Relaxed structures from a DFT study of the reaction Pb (adatom) + Si (top layer) → Pb (top layer) + Si (adatom) (an adatom's exchange into the top layer) on clean Si(001)-2×1

They can include metastable forms and reference structures, such as a clean host or a free molecule. Learned potentials proposed many of the starting structures, and made any amorphous part.

A slab (H32PbSi112), relaxed in r2SCAN+rVV10 with the first 64 atoms held:
145
Lattice="15.3748 0 0 0 15.3748 0 0 0 25" pbc="T T F"
H 1.922 0.789 6
H 5.766 0.789 6
H 9.609 0.789 6
H 13.453 0.789 6
H 1.922 3.055 6
H 5.766 3.055 6
H 9.609 3.055 6
H 13.453 3.055 6
H 1.922 4.633 6
H 5.766 4.633 6
H 9.609 4.633 6
H 13.453 4.633 6
H 1.922 6.899 6
H 5.766 6.899 6
H 9.609 6.899 6
H 13.453 6.899 6
H 1.922 8.476 6
H 5.766 8.476 6
H 9.609 8.476 6
H 13.453 8.476 6
H 1.922 10.742 6
H 5.766 10.742 6
H 9.609 10.742 6
H 13.453 10.742 6
H 1.922 12.32 6
H 5.766 12.32 6
H 9.609 12.32 6
H 13.453 12.32 6
H 1.922 14.586 6
H 5.766 14.586 6
H 9.609 14.586 6
H 13.453 14.586 6
Si 1.922 1.922 6.968
Si 5.766 1.922 6.968
Si 9.609 1.922 6.968
Si 13.453 1.922 6.968
Si 1.922 5.766 6.968
Si 5.766 5.766 6.968
Si 9.609 5.766 6.968
Si 13.453 5.766 6.968
Si 1.922 9.609 6.968
Si 5.766 9.609 6.968
Si 9.609 9.609 6.968
Si 13.453 9.609 6.968
Si 1.922 13.453 6.968
Si 5.766 13.453 6.968
Si 9.609 13.453 6.968
Si 13.453 13.453 6.968
Si 0 1.922 8.327
Si 3.844 1.922 8.327
Si 7.687 1.922 8.327
Si 11.531 1.922 8.327
Si 0 5.766 8.327
Si 3.844 5.766 8.327
Si 7.687 5.766 8.327
Si 11.531 5.766 8.327
Si 0 9.609 8.327
Si 3.844 9.609 8.327
Si 7.687 9.609 8.327
Si 11.531 9.609 8.327
Si 0 13.453 8.327
Si 3.844 13.453 8.327
Si 7.687 13.453 8.327
Si 11.531 13.453 8.327
Si 7.645 0.001 9.672
Si 11.57 0 9.694
Si 3.859 3.849 9.714
Si 7.656 3.839 9.687
Si 11.587 3.846 9.681
Si 15.346 3.848 9.692
Si 3.88 7.685 9.678
Si 7.641 7.685 9.668
Si 11.545 7.678 9.673
Si 15.335 7.686 9.69
Si 3.887 11.536 9.69
Si 7.663 11.539 9.679
Si 11.559 11.541 9.654
Si 15.348 11.531 9.674
Si 3.877 15.366 9.69
Si 15.346 15.366 9.707
Si 9.594 0.004 10.939
Si 9.631 3.844 10.937
Si 9.585 7.687 10.939
Si 9.627 11.533 10.937
Si 1.895 3.881 11.015
Si 1.928 7.65 10.952
Si 1.923 11.497 10.958
Si 1.936 15.34 10.993
Si 5.769 0.01 11.124
Si 5.773 3.839 11.141
Si 13.466 3.86 11.142
Si 5.769 7.678 11.115
Si 13.421 7.654 11.109
Si 5.787 11.553 11.129
Si 13.437 11.561 11.073
Si 13.455 0.009 11.163
Si 1.916 1.912 12.296
Si 9.609 1.924 12.267
Si 9.608 5.765 12.266
Si 2.005 9.564 12.261
Si 9.626 9.611 12.263
Si 1.91 13.38 12.342
Si 9.607 13.454 12.262
Si 1.885 5.81 12.386
Si 13.377 9.624 12.401
Si 5.769 5.761 12.531
Si 5.828 9.618 12.485
Si 13.427 13.438 12.543
Si 5.785 13.479 12.544
Si 5.765 1.914 12.552
Si 13.454 1.944 12.559
Si 13.466 5.77 12.577
Si 0.04 9.622 13.529
Si 3.84 9.552 13.733
Si 3.739 1.815 13.815
Si 7.795 1.818 13.8
Si 11.423 2.042 13.805
Si 0.096 2.056 13.835
Si 11.425 5.658 13.794
Si 3.781 5.853 13.818
Si 7.789 5.883 13.792
Si 7.812 9.506 13.783
Si 11.451 9.719 13.792
Si 11.412 13.34 13.801
Si 7.803 13.573 13.806
Si 0.077 5.834 13.915
Si 0.045 13.353 13.855
Si 3.787 13.618 13.854
Si 10.551 0.007 14.535
Si 2.87 3.852 14.497
Si 8.668 3.855 14.531
Si 10.557 7.693 14.522
Si 3.011 11.549 14.459
Si 8.688 11.536 14.521
Si 0.967 0.017 14.579
Si 0.706 11.391 15.034
Si 0.686 7.862 15.054
Si 0.666 3.902 15.223
Si 8.326 7.698 15.25
Si 3.195 0.03 15.277
Si 8.329 0.009 15.262
Si 10.89 3.854 15.262
Si 10.914 11.521 15.258
Pb 3.367 7.756 15.775
Si 14.693 9.629 15.846

A slab (H32PbSi112), relaxed in r2SCAN+rVV10 with the first 64 atoms held:
145
Lattice="15.3748 0 0 0 15.3748 0 0 0 22.5" pbc="T T F"
H 1.922 0.789 6
H 5.766 0.789 6
H 9.609 0.789 6
H 13.453 0.789 6
H 1.922 3.055 6
H 5.766 3.055 6
H 9.609 3.055 6
H 13.453 3.055 6
H 1.922 4.633 6
H 5.766 4.633 6
H 9.609 4.633 6
H 13.453 4.633 6
H 1.922 6.899 6
H 5.766 6.899 6
H 9.609 6.899 6
H 13.453 6.899 6
H 1.922 8.476 6
H 5.766 8.476 6
H 9.609 8.476 6
H 13.453 8.476 6
H 1.922 10.742 6
H 5.766 10.742 6
H 9.609 10.742 6
H 13.453 10.742 6
H 1.922 12.32 6
H 5.766 12.32 6
H 9.609 12.32 6
H 13.453 12.32 6
H 1.922 14.586 6
H 5.766 14.586 6
H 9.609 14.586 6
H 13.453 14.586 6
Si 1.922 1.922 6.968
Si 5.766 1.922 6.968
Si 9.609 1.922 6.968
Si 13.453 1.922 6.968
Si 1.922 5.766 6.968
Si 5.766 5.766 6.968
Si 9.609 5.766 6.968
Si 13.453 5.766 6.968
Si 1.922 9.609 6.968
Si 5.766 9.609 6.968
Si 9.609 9.609 6.968
Si 13.453 9.609 6.968
Si 1.922 13.453 6.968
Si 5.766 13.453 6.968
Si 9.609 13.453 6.968
Si 13.453 13.453 6.968
Si 0 1.922 8.327
Si 3.844 1.922 8.327
Si 7.687 1.922 8.327
Si 11.531 1.922 8.327
Si 0 5.766 8.327
Si 3.844 5.766 8.327
Si 7.687 5.766 8.327
Si 11.531 5.766 8.327
Si 0 9.609 8.327
Si 3.844 9.609 8.327
Si 7.687 9.609 8.327
Si 11.531 9.609 8.327
Si 0 13.453 8.327
Si 3.844 13.453 8.327
Si 7.687 13.453 8.327
Si 11.531 13.453 8.327
Si 7.627 0 9.68
Si 11.552 0 9.685
Si 3.899 3.846 9.69
Si 7.663 3.847 9.693
Si 11.596 3.844 9.684
Si 15.368 3.846 9.697
Si 3.854 7.688 9.686
Si 7.628 7.681 9.67
Si 11.547 7.684 9.682
Si 15.307 7.685 9.683
Si 3.899 11.532 9.677
Si 7.678 11.537 9.674
Si 11.592 11.533 9.678
Si 15.346 11.535 9.68
Si 3.86 15.371 9.688
Si 15.323 15.37 9.693
Si 9.582 0.002 10.938
Si 9.64 3.848 10.941
Si 1.884 7.655 10.948
Si 9.577 7.681 10.932
Si 1.938 11.529 10.932
Si 9.639 11.533 10.938
Si 1.958 3.858 10.975
Si 1.903 15.361 10.967
Si 5.741 0.011 11.137
Si 13.429 0.003 11.145
Si 13.482 3.848 11.146
Si 5.748 7.665 11.117
Si 13.418 7.677 11.14
Si 5.8 11.549 11.111
Si 13.472 11.531 11.139
Si 5.782 3.859 11.155
Si 1.839 9.602 12.223
Si 1.929 1.915 12.279
Si 9.613 1.924 12.264
Si 1.949 5.769 12.327
Si 9.607 5.769 12.274
Si 9.6 9.604 12.251
Si 1.936 13.42 12.296
Si 9.615 13.456 12.266
Si 5.786 9.611 12.464
Si 13.422 9.605 12.534
Si 5.788 13.46 12.535
Si 5.765 1.929 12.551
Si 13.46 1.924 12.555
Si 5.735 5.78 12.579
Si 13.461 5.764 12.562
Si 13.447 13.452 12.55
Si 3.72 9.596 13.591
Si 0.117 1.831 13.805
Si 7.797 1.827 13.794
Si 3.746 2.049 13.816
Si 11.426 2.028 13.8
Si 11.424 5.664 13.811
Si 0.109 5.884 13.827
Si 7.779 5.885 13.8
Si 0.061 9.459 13.792
Si 7.774 9.508 13.774
Si 11.401 9.706 13.794
Si 11.422 13.344 13.809
Si 3.784 13.376 13.815
Si 0.098 13.559 13.817
Si 7.801 13.574 13.799
Si 3.721 5.773 13.873
Si 10.539 0.001 14.537
Si 0.998 3.865 14.54
Si 8.672 3.86 14.535
Si 0.888 11.489 14.507
Si 8.659 11.533 14.525
Si 2.867 0.023 14.553
Si 10.516 7.684 14.551
Si 3.026 7.759 14.988
Si 3.173 11.441 15.049
Si 0.642 0.007 15.25
Si 3.215 3.876 15.238
Si 8.315 0.013 15.259
Si 10.895 3.844 15.256
Si 0.624 7.702 15.292
Si 8.271 7.706 15.258
Si 10.881 11.52 15.252
Pb 4.699 9.451 16.344

A slab (H32PbSi112), relaxed in r2SCAN+rVV10 with the first 64 atoms held:
145
Lattice="15.3748 0 0 0 15.3748 0 0 0 22.5" pbc="T T F"
H 1.922 0.789 6
H 5.766 0.789 6
H 9.609 0.789 6
H 13.453 0.789 6
H 1.922 3.055 6
H 5.766 3.055 6
H 9.609 3.055 6
H 13.453 3.055 6
H 1.922 4.633 6
H 5.766 4.633 6
H 9.609 4.633 6
H 13.453 4.633 6
H 1.922 6.899 6
H 5.766 6.899 6
H 9.609 6.899 6
H 13.453 6.899 6
H 1.922 8.476 6
H 5.766 8.476 6
H 9.609 8.476 6
H 13.453 8.476 6
H 1.922 10.742 6
H 5.766 10.742 6
H 9.609 10.742 6
H 13.453 10.742 6
H 1.922 12.32 6
H 5.766 12.32 6
H 9.609 12.32 6
H 13.453 12.32 6
H 1.922 14.586 6
H 5.766 14.586 6
H 9.609 14.586 6
H 13.453 14.586 6
Si 1.922 1.922 6.968
Si 5.766 1.922 6.968
Si 9.609 1.922 6.968
Si 13.453 1.922 6.968
Si 1.922 5.766 6.968
Si 5.766 5.766 6.968
Si 9.609 5.766 6.968
Si 13.453 5.766 6.968
Si 1.922 9.609 6.968
Si 5.766 9.609 6.968
Si 9.609 9.609 6.968
Si 13.453 9.609 6.968
Si 1.922 13.453 6.968
Si 5.766 13.453 6.968
Si 9.609 13.453 6.968
Si 13.453 13.453 6.968
Si 0 1.922 8.327
Si 3.844 1.922 8.327
Si 7.687 1.922 8.327
Si 11.531 1.922 8.327
Si 0 5.766 8.327
Si 3.844 5.766 8.327
Si 7.687 5.766 8.327
Si 11.531 5.766 8.327
Si 0 9.609 8.327
Si 3.844 9.609 8.327
Si 7.687 9.609 8.327
Si 11.531 9.609 8.327
Si 0 13.453 8.327
Si 3.844 13.453 8.327
Si 7.687 13.453 8.327
Si 11.531 13.453 8.327
Si 7.645 0.001 9.672
Si 11.57 0 9.694
Si 3.859 3.849 9.714
Si 7.656 3.839 9.687
Si 11.587 3.846 9.681
Si 15.346 3.848 9.692
Si 3.88 7.685 9.678
Si 7.641 7.685 9.668
Si 11.545 7.678 9.673
Si 15.335 7.686 9.69
Si 3.887 11.536 9.69
Si 7.663 11.539 9.679
Si 11.559 11.541 9.654
Si 15.348 11.531 9.674
Si 3.877 15.366 9.69
Si 15.346 15.366 9.707
Si 9.594 0.004 10.939
Si 9.631 3.844 10.937
Si 9.585 7.687 10.939
Si 9.627 11.533 10.937
Si 1.895 3.881 11.015
Si 1.928 7.65 10.952
Si 1.923 11.497 10.958
Si 1.936 15.34 10.993
Si 5.769 0.01 11.124
Si 5.773 3.839 11.141
Si 13.466 3.86 11.142
Si 5.769 7.678 11.115
Si 13.421 7.654 11.109
Si 5.787 11.553 11.129
Si 13.437 11.561 11.073
Si 13.455 0.009 11.163
Si 1.916 1.912 12.296
Si 9.609 1.924 12.267
Si 9.608 5.765 12.266
Si 2.005 9.564 12.261
Si 9.626 9.611 12.263
Si 1.91 13.38 12.342
Si 9.607 13.454 12.262
Si 1.885 5.81 12.386
Si 13.377 9.624 12.401
Si 5.769 5.761 12.531
Si 5.828 9.618 12.485
Si 13.427 13.438 12.543
Si 5.785 13.479 12.544
Si 5.765 1.914 12.552
Si 13.454 1.944 12.559
Si 13.466 5.77 12.577
Si 0.04 9.622 13.529
Si 3.84 9.552 13.733
Si 3.739 1.815 13.815
Si 7.795 1.818 13.8
Si 11.423 2.042 13.805
Si 0.096 2.056 13.835
Si 11.425 5.658 13.794
Si 3.781 5.853 13.818
Si 7.789 5.883 13.792
Si 7.812 9.506 13.783
Si 11.451 9.719 13.792
Si 11.412 13.34 13.801
Si 7.803 13.573 13.806
Si 0.077 5.834 13.915
Si 0.045 13.353 13.855
Si 3.787 13.618 13.854
Si 10.551 0.007 14.535
Si 2.87 3.852 14.497
Si 8.668 3.855 14.531
Si 10.557 7.693 14.522
Si 3.011 11.549 14.459
Si 8.688 11.536 14.521
Si 0.967 0.017 14.579
Si 0.706 11.391 15.034
Si 0.686 7.862 15.054
Si 0.666 3.902 15.223
Si 8.326 7.698 15.25
Si 3.195 0.03 15.277
Si 8.329 0.009 15.262
Si 10.89 3.854 15.262
Si 10.914 11.521 15.258
Pb 3.367 7.756 15.775
Si 14.693 9.629 15.846
